Relaxed structures: F-43m CdS(100) on C2/m Ga2O3(100)

2 cells of CdS(100) on 2 of Ga2O3(100), with [001] along [001]; the film is strained by +3.7% and −0.9% in the plane and −2.2% along its normal. The learned potential PET-MAD placed the film on the substrate, for up to three pairs of terminations. DFT then relaxed up to 6 Å on each side of the interface, with the rest of the substrate held and the rest of the film rigid, and the same atoms of each slab alone.

The strained slab of F-43m CdS(100) alone (16 Cd and 16 S atoms), relaxed in r2SCAN+rVV10:
32
Lattice="0 5.807 0 -6.0793 0 0 0 0 33.6" pbc="T T F"
Cd -3.13 5.565 6.553
S -1.464 1.384 6.739
S -4.798 3.939 6.732
Cd -3.138 2.658 8.224
Cd -0.097 5.557 8.163
S -4.655 1.183 9.649
S -1.614 4.124 9.65
Cd -0.098 2.65 11.068
Cd -3.138 5.554 11.068
S -1.618 1.199 12.502
S -4.658 4.102 12.502
Cd -3.138 2.65 13.935
Cd -0.098 5.554 13.935
S -4.658 1.199 15.369
S -1.618 4.102 15.369
Cd -0.098 2.65 16.803
Cd -3.138 5.554 16.803
S -1.618 1.199 18.236
S -4.658 4.102 18.236
Cd -3.138 2.65 19.67
Cd -0.098 5.554 19.67
S -4.658 1.199 21.104
S -1.618 4.102 21.104
Cd -0.098 2.65 22.538
Cd -3.138 5.554 22.538
S -1.618 1.217 23.957
S -4.656 4.083 23.957
Cd -3.138 2.648 25.444
Cd -0.096 5.553 25.382
S -4.509 1.022 26.874
S -1.763 4.275 26.869
Cd -0.1 2.647 27.047

The interface (16 Cd, 32 Ga, 48 O and 16 S atoms), relaxed in r2SCAN+rVV10:
112
Lattice="0 5.807 0 -6.0793 0 0 0 0 60.48" pbc="T T F"
O -4.562 1.219 6.627
O -1.522 1.219 6.627
O -4.56 4.522 6.645
O -1.52 4.522 6.645
Ga -3.042 5.777 6.904
Ga -0.002 5.777 6.904
Ga -4.56 2.866 7.505
Ga -1.52 2.866 7.505
O -3.04 2.854 8.566
O 0 2.854 8.566
O -3.04 5.8 8.794
O 0 5.8 8.794
Ga -4.559 5.769 9.809
Ga -1.52 5.769 9.809
Ga -3.042 2.958 10.515
Ga -0.002 2.958 10.515
O -4.561 1.573 10.72
O -1.521 1.573 10.72
O -4.561 4.153 10.65
O -1.522 4.153 10.65
O -3.04 2.749 12.539
O 0 2.749 12.539
O -3.04 0.141 12.627
O 0 0.141 12.627
Ga -4.559 1.353 12.707
Ga -1.52 1.353 12.707
Ga -3.04 4.341 13.514
Ga 0 4.341 13.514
O -4.559 1.485 14.637
O -1.52 1.485 14.637
O -4.559 4.299 14.553
O -1.52 4.299 14.553
Ga -3.04 1.442 15.676
Ga 0 1.442 15.676
Ga -4.559 4.431 16.483
Ga -1.52 4.431 16.483
O -3.04 5.643 16.563
O 0 5.643 16.563
O -3.04 3.035 16.651
O 0 3.035 16.651
O -4.559 4.206 18.48
O -1.52 4.206 18.48
O -4.559 1.599 18.568
O -1.52 1.599 18.568
Ga -3.04 2.811 18.648
Ga 0 2.811 18.648
Ga -4.559 5.799 19.456
Ga -1.52 5.799 19.456
O -3.04 5.756 20.494
O 0 5.756 20.494
O -3.04 2.943 20.578
O 0 2.943 20.578
Ga -4.559 2.9 21.617
Ga -1.52 2.9 21.617
Ga -3.04 0.081 22.425
Ga 0 0.081 22.425
O -4.559 1.293 22.505
O -1.52 1.293 22.505
O -4.559 4.492 22.593
O -1.52 4.492 22.593
O -6.071 5.664 24.411
O -3.048 5.666 24.416
O -6.072 3.073 24.486
O -3.046 3.076 24.495
Ga -4.56 4.28 24.6
Ga -1.518 4.27 24.593
Ga -6.057 1.462 25.344
Ga -3.062 1.464 25.352
O -1.516 1.425 26.325
O -4.563 1.429 26.41
O -4.564 4.385 26.549
O -1.512 4.392 26.52
Ga -3.029 4.37 27.574
Ga -0.009 4.371 27.594
Ga -1.519 1.452 28.196
Ga -4.565 1.452 28.354
O -3 2.723 28.427
O -3.006 0.172 28.513
O -0.029 0.186 28.514
O -0.04 2.736 28.484
S -4.313 1.786 30.867
Cd -3.85 5.601 32.111
Cd -0.205 2.142 32.173
S -1.925 1.02 33.526
S -5.011 4.003 33.589
Cd -3.367 2.596 34.95
Cd -0.367 5.505 35.03
S -4.91 1.138 36.417
S -1.871 4.041 36.417
Cd -0.351 2.59 37.851
Cd -3.39 5.493 37.851
S -1.871 1.138 39.285
S -4.91 4.041 39.285
Cd -3.39 2.59 40.718
Cd -0.351 5.493 40.718
S -4.91 1.138 42.152
S -1.871 4.041 42.152
Cd -0.351 2.59 43.586
Cd -3.39 5.493 43.586
S -1.871 1.138 45.019
S -4.91 4.041 45.019
Cd -3.39 2.59 46.453
Cd -0.351 5.493 46.453
S -4.91 1.138 47.887
S -1.871 4.041 47.887
Cd -0.332 2.575 49.309
Cd -3.41 5.504 49.307
S -1.872 1.138 50.733
S -4.911 4.041 50.767
Cd -3.05 2.931 52.117
Cd -0.691 5.152 52.113
S -1.864 4.037 53.859

The strained slab of F-43m CdS(100) alone (16 Cd and 16 S atoms), relaxed in r2SCAN+rVV10:
32
Lattice="0 5.807 0 -6.0793 0 0 0 0 38.4" pbc="T T F"
S -5.033 1.008 7.497
Cd -3.705 0.052 9.228
Cd -6.069 2.267 9.235
S -1.871 1.148 10.582
S -4.899 4.043 10.612
Cd -3.386 2.59 12.044
Cd -0.382 5.466 12.031
S -4.919 1.123 13.461
S -1.879 4.026 13.461
Cd -0.359 2.575 14.894
Cd -3.399 5.478 14.894
S -1.879 1.123 16.328
S -4.919 4.026 16.328
Cd -3.399 2.575 17.762
Cd -0.359 5.478 17.762
S -4.919 1.123 19.195
S -1.879 4.026 19.195
Cd -0.359 2.575 20.629
Cd -3.399 5.478 20.629
S -1.879 1.123 22.063
S -4.919 4.026 22.063
Cd -3.399 2.575 23.497
Cd -0.359 5.478 23.497
S -4.919 1.123 24.93
S -1.879 4.026 24.93
Cd -0.341 2.56 26.352
Cd -3.418 5.489 26.35
S -1.881 1.123 27.777
S -4.919 4.026 27.81
Cd -3.058 2.916 29.16
Cd -0.699 5.137 29.156
S -1.872 4.022 30.903
